Relaxed crystal structures

Au3PTe4 (Pmn21), relaxed in r2SCAN+rVV10:
{"group": "Pmn2_1", "cell": {"a": 8.594, "b": 7.446, "c": 7.196}, "sites": [["Au", "2a", 0, 0.155, 0], ["Au", "4b", 0.2333, 0.2911, 0.4128], ["P", "2a", 0, 0.8362, 0.4477], ["Te", "2a", 0, 0.1378, 0.5991], ["Te", "2a", 0, 0.8025, 0.0943], ["Te", "4b", 0.2368, 0.6559, 0.5515]]}

Au3AsTe4 (Pmn21), relaxed in r2SCAN+rVV10:
{"group": "Pmn2_1", "cell": {"a": 8.682, "b": 7.504, "c": 7.317}, "sites": [["Au", "2a", 0, 0.1495, 0], ["Au", "4b", 0.2352, 0.3034, 0.4252], ["As", "2a", 0, 0.8463, 0.4556], ["Te", "2a", 0, 0.1631, 0.6106], ["Te", "2a", 0, 0.8022, 0.087], ["Te", "4b", 0.2448, 0.6589, 0.5663]]}
